Relaxed structures from a DFT study of interstitial H near the interface of HfO2/SiO2 on Si0.75Ge0.25(001) strained to Si

They can include metastable forms and reference structures, such as a clean host or a free molecule. Learned potentials proposed many of the starting structures, and made any amorphous part.

A periodic cell (Ge22H5Hf33O130Si100, net moment 1 μB), relaxed in r2SCAN:
290
Lattice="10.8885 0 0 0 10.8885 0 1.0626 -0.3853 38.1647" pbc="T T T"
O 2.771 2.814 0.073
O 8.297 8.139 0.136
Si 4.024 3.856 0.216
Si 9.474 9.263 0.208
Si 1.563 1.757 0.331
Si 1.987 7.055 0.305
Si 4.039 9.412 0.297
Si 7.639 1.837 0.439
Si 7.188 6.984 0.399
Si 9.208 3.637 0.468
H 5.283 1.318 0.608
Si 5.595 2.593 1.473
Si 0.221 8.116 1.513
Ge 2.791 0.07 1.57
Si 8.528 0.061 1.641
Si 3.076 5.509 1.645
Ge 5.571 8.191 1.626
Ge 8.26 5.377 1.739
Ge 0.066 2.764 1.794
Si 4.217 1.391 3.011
Ge 1.554 4.229 3.014
Si 9.765 6.786 2.975
Si 1.492 9.512 2.979
Ge 6.994 9.639 2.96
Si 6.89 4.028 3.116
Si 4.332 6.811 3.116
Si 9.762 1.296 3.192
Si 5.584 0.047 4.386
Si 8.329 2.701 4.437
Ge 2.891 2.761 4.417
Si 0.175 5.512 4.44
Si 2.897 8.197 4.375
Ge 8.37 8.176 4.35
Si 5.641 5.446 4.496
Si 0.244 10.838 4.485
Si 1.556 1.366 5.832
Si 6.951 1.367 5.767
Si 4.244 4.122 5.809
Si 9.712 4.096 5.785
Si 7.017 6.824 5.817
Si 1.543 6.858 5.761
Si 4.264 9.547 5.779
Si 9.714 9.524 5.784
Ge 8.332 0.005 7.15
Si 2.948 0.044 7.179
Ge 5.593 2.722 7.158
Si 11.066 2.733 7.178
Ge 2.883 5.494 7.176
Si 8.389 5.477 7.173
Si 5.635 8.188 7.169
Ge 11.047 8.152 7.177
Si 9.708 1.373 8.543
Ge 6.981 4.126 8.549
Si 4.274 1.374 8.598
Si 1.522 4.107 8.557
Si 4.293 6.827 8.56
Si 9.704 6.801 8.605
Si 6.986 9.532 8.568
Ge 1.548 9.57 8.552
Si 5.671 0.028 9.942
Si 11.015 0.005 9.921
Si 2.927 2.796 9.911
Ge 8.334 2.705 9.963
Si 11.075 5.45 9.958
Si 5.611 5.472 9.954
Ge 2.94 8.181 9.969
Si 8.34 8.184 9.951
Si 1.532 1.398 11.143
Si 9.682 4.116 11.296
Si 1.541 6.808 11.337
Si 6.965 6.831 11.299
Si 4.352 9.566 11.3
Si 6.979 1.344 11.407
Si 4.289 4.115 11.367
Si 9.675 9.545 11.362
Ge 2.938 0.11 12.52
Ge 11.037 2.661 12.557
Si 2.956 5.534 12.713
Ge 8.313 5.476 12.705
Si 11.076 8.182 12.692
Si 8.316 -0.023 12.809
Si 5.64 2.732 12.774
Ge 5.662 8.192 12.759
Ge 1.544 4.072 13.897
Si 1.626 9.596 13.887
Si 4.268 1.33 14.089
Si 9.75 1.318 14.077
Si 9.725 6.849 14.089
Si 6.965 4.101 14.173
Si 4.218 6.909 14.196
Ge 7.015 9.524 14.362
Si 2.623 2.502 15.243
Si 10.9 5.212 15.244
Si 0.527 0.176 15.313
Si 8.694 2.967 15.332
Si 3.239 8.767 15.363
Si 5.034 10.416 15.413
Si 5.821 5.756 15.459
Si 8.235 7.832 15.637
O 1.549 1.377 15.757
O 9.798 4.101 15.812
O 7.044 6.749 15.899
H 0.782 5.822 16.349
O 3.058 3.303 16.586
O 8.161 2.19 16.67
O 11.169 10.243 16.719
H 5.27 -0.04 16.822
O 2.453 8.642 16.833
O 5.098 5.407 16.88
O 8.883 8.07 17.133
Si 1.257 9.358 17.69
Si 2.586 3.375 18.131
O 6.465 3.55 18.056
Si 7.848 2.713 18.169
O 1.059 3.967 18.238
O 10.02 5.901 18.167
Si 5.303 4.651 18.285
Si 9.772 7.491 18.37
O 11.203 8.244 18.391
O 2.679 1.895 18.749
O 9.218 3.459 18.662
O 3.817 4.215 18.805
Si 10.494 4.482 18.814
O 1.948 10.259 18.844
O 7.438 1.497 19.127
O 5.94 5.578 19.453
Si 2.059 0.751 19.688
O 8.99 7.73 19.8
O 0.559 1.275 20.052
O 6.662 10.066 20.143
Si 7.525 0.542 20.414
O 10.725 4.729 20.384
O 9.122 0.253 20.598
O 2.922 0.562 21.036
Si 6.385 5.185 20.963
Si 10.383 1.028 21.216
O 7.83 4.527 21.232
Si 9.193 7.986 21.392
Hf 5.997 8.794 21.474
O 5.284 4.151 21.592
O 6.385 6.656 21.671
O 10.366 8.947 21.744
O 7.07 1.207 21.806
O 3.25 5.749 21.82
Hf 9.713 4.457 21.991
O 4.146 8.222 22.039
O 10.025 2.411 22.062
O 9.321 6.575 22.244
O 7.854 8.568 22.221
O 2.852 3.131 22.323
Si 3.888 4.357 22.348
O 1.547 7.688 22.309
O 11.037 0.273 22.496
Si 3.011 7.176 22.527
O 5.386 10.272 22.735
Hf 3.149 1.024 22.945
O 11.291 4.805 23.303
Hf 0.691 9.226 23.283
O 2.582 9.946 23.449
Hf 7.58 6.63 23.495
Hf 6.577 0.841 23.694
O 4.902 1.951 23.743
O 1.59 1.803 23.89
O 3.838 4.592 24.006
O 6.468 5 23.974
Hf 10.434 1.53 24.118
O 8.858 4.856 24.109
O 8.407 1.972 24.165
O 3.344 7.198 24.203
O 5.877 7.608 24.198
Hf 1.845 3.818 24.329
Hf 4.436 9.186 24.285
O 11.462 7.82 24.818
Hf 10.43 6.024 24.889
O 8.731 7.446 24.946
O 10.636 10.591 24.891
O 6.222 10.136 25.048
Hf 5.038 5.913 25.139
O 3.719 0.325 25.214
Hf 7.501 3.597 25.167
O 11.001 3.063 25.415
O 1.38 5.471 25.622
O 6.58 1.661 25.704
Hf 4.542 2.188 25.878
O 2.717 3.001 26.055
O 5.587 4.001 26.085
Hf 2.156 7.306 26.166
O 3.716 8.761 26.188
O 6.701 6.261 26.476
O 3.76 6.013 26.664
O 8.604 9.759 26.679
O 9.791 5.985 26.763
Hf 6.819 -0.257 26.913
Hf 8.299 7.575 26.94
Hf 10.523 10.407 26.944
O 1.457 0.763 27.002
O 1.282 9.108 27.025
O 7.997 3.747 27.058
Hf 3.021 10.462 27.062
O 9.926 1.44 27.186
Hf 0.942 2.704 27.313
O 4.693 0.877 27.509
O 6.496 8.803 27.712
Hf 6.511 4.904 28.044
O 1.945 6.891 28.227
O 9.975 7.935 28.176
O 7.269 1.12 28.346
O 10.392 3.902 28.352
Hf 8.879 2.485 28.527
O 2.243 3.783 28.474
O 4.907 3.655 28.607
Hf 3.381 5.462 28.648
O 8.025 6.16 28.7
Hf 9.958 5.844 28.904
O 5.227 6.376 29.001
O 2.774 9.708 29.023
O 10.623 10.322 29.028
Hf 0.836 8.5 29.133
Hf 5.601 1.868 29.358
O 0.932 1.857 29.496
Hf 5.769 8.315 29.544
O 7.301 3.457 29.555
O 5.414 10.47 29.814
O 3.733 1.493 30.05
O 11.071 6.926 30.269
O 9.286 1.875 30.422
Hf 2.364 2.958 30.352
O 2.917 5.099 30.537
O 7.387 8.185 30.519
Hf 10.905 0.48 30.733
Hf 3.611 10.348 30.675
O 9.539 4.663 30.877
O 4.407 8.456 31.045
O 0.924 9.349 31.04
O 5.851 2.492 31.39
Hf 7.932 3.234 31.542
O 1.947 0.844 31.753
O 1.057 3.681 31.795
Si 10.58 4.5 32.093
Si 7.713 8.389 32.088
O 3.502 3.363 32.231
O 7.073 4.916 32.219
Hf 11.167 7.86 32.297
O 9.883 0.076 32.418
O 2.395 7.198 32.416
O 9.174 7.83 32.358
O 7.461 9.938 32.454
Hf 2.517 5.17 32.614
Si 4.833 2.58 32.666
O 7.809 1.691 32.767
O 11.238 5.804 32.772
O 6.501 7.578 32.905
O 3.206 9.819 32.853
O 4.261 1.093 33.029
Si 8.41 0.231 33.06
Si 2.744 0.458 33.141
O 4.725 5.927 33.093
Hf 4.056 7.937 33.115
O 9.756 3.584 33.19
Si 6.375 5.925 33.236
O 5.446 3.286 34.003
O 11.198 8.713 34.09
O 1.916 0.76 34.457
O 2.441 5.174 34.577
O 7.189 5.824 34.648
O 8.271 0.053 34.683
Si 9.984 3.434 34.849
O 3.419 7.588 34.973
O 11.506 2.875 35.193
O 8.779 2.518 35.369
O 9.648 4.911 35.402
O 9.257 7.461 35.394
O 3.491 2.499 35.475
Si 5.117 2.768 35.531
Si 10.758 8.125 35.52
Si 1.948 1.942 35.578
Si 8.491 6.049 35.605
Si 2.44 6.427 35.599
Si 7.832 1.233 35.693
O 6.216 1.55 35.688
O 11.82 6.958 35.873
O 5.424 3.777 36.775
O 10.816 9.19 36.777
O 1.826 1.261 37.044
O 2.845 5.857 37.071
O 7.873 5.968 37.105
O 8.255 0.779 37.175
H 5.743 9.593 37.247
H 10.808 3.726 37.342
O 3.983 7.928 37.995

A periodic cell (Ge22H5Hf33O130Si100, net moment 1 μB), relaxed in r2SCAN:
290
Lattice="10.8885 0 0 0 10.8885 0 1.0626 -0.3853 38.1647" pbc="T T T"
O 2.817 2.774 0.037
O 8.328 8.093 0.108
Si 4 3.89 0.199
Si 9.54 9.176 0.205
Si 7.941 1.695 0.323
Si 1.582 1.753 0.319
Si 2.018 7.047 0.299
Si 4.062 9.396 0.277
Si 9.264 3.642 0.448
Si 7.192 6.971 0.39
H 6.734 2.088 1.301
Ge 2.8 0.055 1.532
Si 0.267 8.079 1.512
Si 3.089 5.51 1.643
Ge 5.591 8.197 1.619
Si 8.664 10.857 1.612
Ge 8.265 5.368 1.724
Ge 0.104 2.773 1.79
Si 5.418 2.949 1.8
Ge 7.023 9.657 2.93
Si 4.199 1.373 2.993
Ge 1.574 4.235 3.02
Si 9.782 6.77 2.96
Si 1.503 9.517 2.97
Si 4.343 6.825 3.11
Si 9.778 1.307 3.173
Si 6.893 4.126 3.18
Ge 8.386 8.18 4.328
Si 5.597 0.051 4.362
Ge 2.886 2.744 4.416
Si 8.326 2.701 4.415
Si 0.181 5.51 4.441
Si 2.902 8.207 4.364
Si 0.254 -0.04 4.474
Si 5.64 5.51 4.543
Si 1.548 1.372 5.843
Si 6.954 1.372 5.753
Si 4.248 4.12 5.797
Si 9.711 4.093 5.776
Si 1.549 6.864 5.753
Si 7.031 6.867 5.837
Si 9.725 9.528 5.768
Si 4.272 9.558 5.767
Ge 8.335 0.007 7.135
Si 2.952 0.049 7.173
Ge 5.598 2.728 7.151
Si 11.057 2.738 7.18
Ge 2.885 5.493 7.165
Si 8.393 5.484 7.166
Si 5.636 8.215 7.178
Ge 11.053 8.158 7.168
Si 9.703 1.375 8.539
Ge 6.983 4.133 8.543
Si 4.296 6.83 8.55
Ge 1.552 9.574 8.546
Si 4.277 1.38 8.591
Si 1.521 4.113 8.552
Si 9.709 6.806 8.598
Si 6.99 9.55 8.571
Si 5.672 0.039 9.943
Si 11.016 0.008 9.914
Si 2.928 2.8 9.903
Si 5.611 5.476 9.948
Si 8.343 8.189 9.944
Ge 8.332 2.709 9.96
Si 11.077 5.455 9.955
Ge 2.941 8.182 9.962
Si 1.532 1.403 11.136
Si 9.682 4.12 11.291
Si 1.541 6.812 11.334
Si 6.966 6.836 11.292
Si 4.353 9.569 11.294
Si 6.978 1.353 11.409
Si 4.288 4.12 11.361
Si 9.676 9.548 11.357
Ge 2.936 0.112 12.513
Ge 11.036 2.664 12.552
Si 2.955 5.537 12.71
Ge 8.313 5.48 12.699
Si 11.074 8.185 12.688
Si 8.316 -0.019 12.804
Si 5.636 2.738 12.772
Ge 5.662 8.196 12.754
Ge 1.543 4.075 13.894
Si 1.625 9.6 13.882
Si 4.264 1.333 14.084
Si 9.748 1.322 14.072
Si 9.723 6.852 14.086
Si 6.964 4.106 14.168
Si 4.217 6.912 14.192
Ge 7.014 9.527 14.357
Si 2.618 2.503 15.24
Si 10.898 5.214 15.241
Si 0.524 0.177 15.308
Si 8.69 2.97 15.328
Si 3.236 8.769 15.359
Si 5.032 10.419 15.409
Si 5.819 5.759 15.456
Si 8.232 7.835 15.634
O 1.546 1.378 15.755
O 9.796 4.103 15.809
O 7.04 6.754 15.897
H 0.778 5.824 16.346
O 3.051 3.303 16.585
O 8.153 2.193 16.664
O 11.164 10.242 16.713
H 5.268 -0.038 16.817
O 2.449 8.642 16.828
O 5.096 5.405 16.876
O 8.879 8.072 17.131
Si 1.252 9.358 17.684
Si 2.577 3.376 18.129
O 6.453 3.542 18.057
Si 7.84 2.71 18.164
O 1.05 3.967 18.236
O 10.014 5.902 18.166
Si 5.295 4.649 18.281
Si 9.767 7.491 18.367
O 11.198 8.245 18.388
O 2.67 1.897 18.75
O 9.208 3.459 18.658
O 3.808 4.218 18.801
Si 10.485 4.481 18.811
O 1.943 10.259 18.838
O 7.436 1.49 19.12
O 5.933 5.574 19.45
Si 2.05 0.749 19.684
O 8.984 7.729 19.797
O 11.437 1.27 20.049
O 6.651 10.061 20.139
Si 7.516 0.537 20.41
O 10.713 4.725 20.383
O 9.111 0.246 20.599
O 2.911 0.558 21.034
Si 6.374 5.179 20.962
Si 10.374 1.022 21.215
O 7.817 4.521 21.232
Si 9.181 7.98 21.39
Hf 5.985 8.788 21.469
O 5.271 4.145 21.59
O 6.371 6.65 21.67
O 10.352 8.942 21.747
O 7.058 1.203 21.801
O 3.237 5.743 21.819
Hf 9.702 4.451 21.988
O 4.135 8.216 22.041
O 10.015 2.405 22.06
O 9.308 6.569 22.242
O 7.841 8.562 22.218
O 2.839 3.126 22.321
Si 3.875 4.351 22.346
O 1.535 7.683 22.307
O 11.03 0.268 22.494
Si 2.999 7.17 22.527
O 5.377 10.264 22.732
Hf 3.134 1.018 22.943
O 11.279 4.801 23.302
Hf 0.68 9.22 23.283
O 2.571 9.94 23.447
Hf 7.567 6.623 23.493
Hf 6.565 0.835 23.689
O 4.889 1.943 23.739
O 1.577 1.798 23.889
O 3.827 4.585 24.004
O 6.456 4.992 23.974
Hf 10.421 1.524 24.115
O 8.846 4.849 24.108
O 8.395 1.966 24.162
O 3.332 7.191 24.202
O 5.865 7.6 24.201
Hf 1.833 3.813 24.327
Hf 4.425 9.178 24.282
O 11.449 7.813 24.817
Hf 10.417 6.017 24.889
O 8.718 7.437 24.945
O 10.623 10.585 24.89
O 6.209 10.131 25.045
Hf 5.025 5.906 25.139
O 3.704 0.319 25.213
Hf 7.489 3.59 25.167
O 10.986 3.058 25.413
O 1.367 5.464 25.622
O 6.567 1.654 25.7
Hf 4.529 2.181 25.875
O 2.704 2.994 26.052
O 5.574 3.994 26.085
Hf 2.143 7.3 26.164
O 3.703 8.755 26.185
O 6.688 6.252 26.478
O 3.746 6.006 26.663
O 8.591 9.751 26.678
O 9.777 5.976 26.764
Hf 6.806 -0.264 26.91
Hf 8.285 7.568 26.939
Hf 10.509 10.401 26.943
O 1.443 0.757 27.003
O 1.268 9.101 27.024
O 7.983 3.738 27.06
Hf 3.008 10.455 27.059
O 9.912 1.434 27.184
Hf 0.927 2.697 27.309
O 4.679 0.871 27.506
O 6.481 8.796 27.71
Hf 6.497 4.896 28.046
O 1.932 6.885 28.225
O 9.961 7.925 28.176
O 7.255 1.112 28.343
O 10.378 3.893 28.353
Hf 8.865 2.475 28.529
O 2.229 3.772 28.47
O 4.892 3.649 28.609
Hf 3.367 5.453 28.646
O 8.01 6.153 28.704
Hf 9.943 5.835 28.904
O 5.212 6.369 29.002
O 2.758 9.701 29.021
O 10.607 10.315 29.028
Hf 0.821 8.492 29.131
Hf 5.586 1.859 29.354
O 0.911 1.847 29.5
Hf 5.757 8.309 29.543
O 7.287 3.448 29.555
O 5.399 10.463 29.812
O 3.717 1.485 30.046
Hf 2.346 2.948 30.349
O 11.057 6.915 30.268
O 9.265 1.86 30.426
O 2.892 5.092 30.532
O 7.376 8.194 30.519
Hf 10.887 0.47 30.737
Hf 3.596 10.341 30.673
O 9.527 4.647 30.882
O 4.392 8.449 31.041
O 0.905 9.34 31.04
O 5.842 2.476 31.388
Hf 7.918 3.22 31.545
O 1.934 0.833 31.752
O 1.043 3.664 31.802
Si 10.566 4.484 32.099
Si 7.702 8.385 32.09
O 3.491 3.355 32.215
O 7.06 4.907 32.212
Hf 11.154 7.846 32.294
O 9.872 0.075 32.433
O 2.381 7.188 32.412
O 9.161 7.821 32.357
O 7.454 9.931 32.473
Hf 2.504 5.159 32.609
Si 4.819 2.574 32.66
O 7.795 1.685 32.785
O 11.225 5.789 32.774
O 6.487 7.569 32.899
O 3.196 9.812 32.853
O 4.247 1.091 33.031
Si 8.4 0.226 33.078
Si 2.732 0.45 33.141
O 4.712 5.92 33.08
Hf 4.041 7.928 33.111
O 9.738 3.57 33.197
Si 6.361 5.916 33.228
O 5.427 3.295 33.991
O 11.192 8.696 34.086
O 1.905 0.756 34.457
O 2.448 5.15 34.573
O 7.174 5.816 34.64
O 8.256 0.05 34.705
Si 9.963 3.421 34.857
O 3.407 7.572 34.968
O 11.486 2.864 35.196
O 8.769 2.498 35.398
O 9.624 4.895 35.408
O 9.249 7.448 35.388
O 3.469 2.515 35.465
Si 5.095 2.775 35.517
Si 10.759 8.095 35.512
Si 1.935 1.942 35.574
Si 8.473 6.041 35.602
Si 2.437 6.403 35.594
Si 7.786 1.234 35.699
O 6.174 1.54 35.651
O 11.807 6.912 35.848
O 5.433 3.777 36.761
O 10.85 9.149 36.776
O 1.827 1.261 37.041
O 2.844 5.846 37.069
O 7.848 5.964 37.099
O 8.109 0.808 37.219
H 5.772 9.594 37.237
H 10.889 3.791 37.355
O 4.015 7.91 37.96

A periodic cell (Ge22H5Hf33O130Si100, charge -1), relaxed in r2SCAN:
290
Lattice="10.8885 0 0 0 10.8885 0 1.0626 -0.3853 38.1647" pbc="T T T"
O 2.834 2.747 0.051
Si 9.363 3.837 0.119
O 8.274 8.149 0.105
Si 4.018 3.859 0.228
Si 9.46 9.254 0.218
Si 1.564 1.761 0.35
Si 1.963 7.034 0.331
Si 4.059 9.388 0.287
Si 7.214 6.958 0.434
Si 6.752 1.03 0.564
H 5.677 10.878 0.681
Ge 2.814 0.07 1.548
Si 0.215 8.12 1.522
Si 5.641 2.786 1.612
Ge 5.584 8.163 1.638
Si 8.495 0.005 1.661
Ge 10.883 2.859 1.667
Ge 8.405 5.363 1.667
Si 3.038 5.481 1.662
Si 4.256 1.399 2.966
Ge 1.538 4.159 3.004
Si 9.777 6.79 2.991
Si 1.506 9.525 2.961
Ge 7.034 9.548 3.021
Si 9.749 1.361 3.093
Si 6.974 4.097 3.055
Si 4.322 6.795 3.105
Si 0.219 -0.013 4.415
Si 5.609 0.038 4.359
Ge 2.914 2.735 4.402
Si 8.336 2.717 4.405
Si 0.204 5.499 4.425
Ge 8.406 8.136 4.414
Si 2.898 8.196 4.365
Si 5.67 5.446 4.463
Si 6.971 1.37 5.739
Si 1.554 1.357 5.802
Si 4.274 4.111 5.778
Si 9.726 4.094 5.769
Si 1.558 6.849 5.753
Si 7.022 6.798 5.833
Si 4.276 9.547 5.759
Si 9.742 9.548 5.774
Ge 8.348 0.017 7.137
Ge 5.613 2.716 7.141
Si 2.947 0.035 7.157
Si 11.08 2.731 7.16
Ge 2.912 5.486 7.153
Si 8.401 5.457 7.177
Si 5.644 8.186 7.159
Ge 11.067 8.16 7.161
Si 9.724 1.375 8.535
Si 1.541 4.105 8.536
Ge 1.566 9.562 8.548
Si 4.281 1.369 8.573
Ge 6.996 4.108 8.55
Si 4.308 6.821 8.55
Si 9.717 6.804 8.588
Si 7.001 9.533 8.55
Si 5.68 0.025 9.924
Si 11.029 0.001 9.912
Si 2.94 2.791 9.895
Si 11.091 5.45 9.94
Si 5.626 5.465 9.945
Si 8.353 8.183 9.938
Ge 8.352 2.697 9.965
Ge 2.956 8.172 9.964
Si 1.546 1.396 11.133
Si 9.7 4.116 11.287
Si 1.553 6.802 11.331
Si 6.979 6.828 11.288
Si 4.367 9.562 11.29
Si 6.989 1.336 11.398
Si 4.301 4.11 11.356
Si 9.687 9.541 11.353
Ge 2.95 0.106 12.511
Ge 11.052 2.66 12.55
Si 2.968 5.528 12.707
Ge 8.329 5.475 12.696
Si 11.086 8.177 12.685
Si 8.327 -0.028 12.802
Si 5.651 2.727 12.764
Ge 5.676 8.188 12.752
Ge 1.557 4.068 13.897
Si 1.637 9.592 13.88
Si 4.279 1.327 14.083
Si 9.761 1.317 14.069
Si 9.736 6.846 14.086
Si 6.978 4.098 14.162
Si 4.229 6.905 14.19
Ge 7.027 9.518 14.357
Si 2.633 2.494 15.24
Si 10.909 5.207 15.241
Si 0.537 0.172 15.305
Si 8.703 2.965 15.326
Si 3.249 8.764 15.358
Si 5.044 10.412 15.407
Si 5.833 5.752 15.452
Si 8.243 7.827 15.633
O 1.56 1.369 15.76
O 9.807 4.097 15.816
O 7.055 6.742 15.905
H 0.785 5.815 16.351
O 3.065 3.289 16.592
O 8.165 2.191 16.669
O 11.176 10.24 16.716
H 5.277 -0.047 16.817
O 2.464 8.642 16.833
O 5.111 5.396 16.877
O 8.889 8.066 17.134
Si 1.265 9.357 17.684
Si 2.59 3.37 18.133
O 6.468 3.54 18.073
Si 7.855 2.707 18.168
O 1.064 3.964 18.245
O 10.027 5.9 18.178
Si 5.308 4.646 18.283
Si 9.779 7.491 18.369
O 11.211 8.244 18.391
O 9.222 3.456 18.666
O 2.68 1.896 18.766
O 3.821 4.214 18.805
Si 10.498 4.478 18.817
O 1.951 10.257 18.844
O 7.453 1.486 19.127
O 5.941 5.575 19.455
Si 2.057 0.745 19.694
O 8.997 7.732 19.802
O 11.443 1.265 20.059
O 6.658 10.063 20.151
Si 7.523 0.539 20.42
O 10.725 4.72 20.391
O 9.117 0.246 20.618
O 2.915 0.554 21.046
Si 6.384 5.182 20.966
Si 10.382 1.022 21.227
O 7.827 4.521 21.238
Si 9.191 7.983 21.395
Hf 5.993 8.79 21.481
O 5.279 4.15 21.596
O 6.383 6.653 21.673
O 7.06 1.208 21.808
O 3.243 5.746 21.824
O 10.363 8.943 21.756
Hf 9.712 4.453 21.996
O 4.14 8.218 22.033
O 10.025 2.407 22.07
O 9.317 6.57 22.245
O 7.853 8.564 22.225
O 2.85 3.127 22.328
O 1.543 7.684 22.316
Si 3.883 4.354 22.353
O 11.038 0.269 22.506
Si 3.008 7.174 22.531
O 5.382 10.268 22.742
Hf 3.145 1.02 22.955
O 11.288 4.801 23.31
Hf 0.688 9.222 23.294
Hf 7.579 6.629 23.5
O 2.58 9.94 23.455
Hf 6.572 0.839 23.7
O 4.898 1.948 23.749
O 1.586 1.8 23.898
O 3.833 4.591 24.009
O 6.465 4.999 23.975
Hf 10.43 1.526 24.131
O 8.855 4.853 24.114
O 8.403 1.966 24.167
O 3.344 7.198 24.206
O 5.874 7.608 24.199
Hf 1.841 3.814 24.34
Hf 4.432 9.185 24.295
O 11.458 7.814 24.825
Hf 10.425 6.019 24.9
O 10.63 10.584 24.898
O 8.728 7.441 24.953
Hf 5.035 5.912 25.143
O 6.218 10.135 25.054
O 3.714 0.322 25.218
Hf 7.495 3.594 25.171
O 10.996 3.06 25.423
O 1.378 5.467 25.629
O 6.576 1.658 25.708
Hf 4.538 2.182 25.891
O 2.714 2.996 26.062
O 5.582 3.998 26.081
Hf 2.153 7.302 26.176
O 3.712 8.758 26.195
O 6.696 6.257 26.477
O 3.756 6.009 26.665
O 8.596 9.754 26.688
O 9.791 5.983 26.773
Hf 6.811 -0.26 26.924
O 1.451 0.758 27.002
Hf 8.295 7.571 26.952
O 1.276 9.102 27.032
Hf 10.516 10.402 26.957
O 7.993 3.744 27.058
Hf 3.013 10.457 27.073
O 9.918 1.436 27.19
Hf 0.936 2.697 27.329
O 4.689 0.866 27.511
O 6.485 8.8 27.715
Hf 6.507 4.898 28.048
O 1.948 6.891 28.233
O 9.966 7.931 28.187
O 7.262 1.12 28.352
O 10.385 3.9 28.359
Hf 8.872 2.479 28.539
O 2.238 3.776 28.478
O 4.905 3.647 28.597
Hf 3.375 5.453 28.657
O 8.019 6.154 28.7
Hf 9.951 5.836 28.924
O 5.221 6.368 29
O 2.766 9.712 29.031
O 10.616 10.318 29.032
Hf 0.829 8.494 29.147
Hf 5.595 1.868 29.375
O 0.923 1.852 29.491
Hf 5.748 8.309 29.547
O 7.299 3.462 29.559
O 5.411 10.477 29.823
O 3.721 1.498 30.045
O 11.071 6.916 30.271
O 9.286 1.874 30.422
Hf 2.346 2.956 30.367
O 2.907 5.092 30.538
O 7.364 8.145 30.512
Hf 10.896 0.476 30.745
Hf 3.608 10.355 30.686
O 9.533 4.661 30.896
O 4.391 8.457 31.039
O 0.905 9.344 31.048
O 5.827 2.52 31.387
Hf 7.923 3.247 31.559
O 1.937 0.846 31.749
O 1.038 3.677 31.807
Si 10.56 4.488 32.13
Si 7.697 8.373 32.079
O 3.478 3.362 32.235
O 7.06 4.924 32.23
O 9.161 7.823 32.344
Hf 11.154 7.857 32.32
O 9.861 0.071 32.414
O 2.382 7.199 32.416
O 7.446 9.93 32.4
Hf 2.498 5.171 32.63
O 7.776 1.674 32.724
Si 4.817 2.591 32.674
O 11.225 5.801 32.785
O 3.195 9.823 32.846
O 6.487 7.578 32.911
Si 8.377 0.221 33.04
O 4.253 1.094 33.01
Si 2.735 0.463 33.145
O 4.709 5.931 33.092
Hf 4.041 7.937 33.128
O 9.731 3.575 33.216
Si 6.359 5.925 33.256
O 5.424 3.299 34.007
O 11.171 8.706 34.098
O 1.905 0.762 34.454
O 8.195 0.029 34.648
O 2.438 5.182 34.579
O 7.159 5.827 34.667
Si 9.936 3.397 34.908
O 3.404 7.594 34.971
O 11.468 2.843 35.206
O 8.698 2.472 35.318
O 9.598 4.885 35.419
O 9.245 7.439 35.392
O 3.45 2.534 35.455
Si 5.077 2.779 35.54
Si 10.738 8.114 35.537
Si 1.923 1.934 35.597
Si 8.461 6.037 35.64
Si 2.433 6.428 35.615
Si 7.756 1.201 35.679
O 6.14 1.53 35.665
O 11.811 6.952 35.866
O 5.418 3.779 36.779
O 10.811 9.184 36.78
O 1.869 1.214 37.037
O 8.14 0.696 37.136
O 2.864 5.865 37.068
O 7.84 5.976 37.13
H 5.68 9.476 37.158
H 11.464 4.42 37.742
O 3.975 7.9 38.054
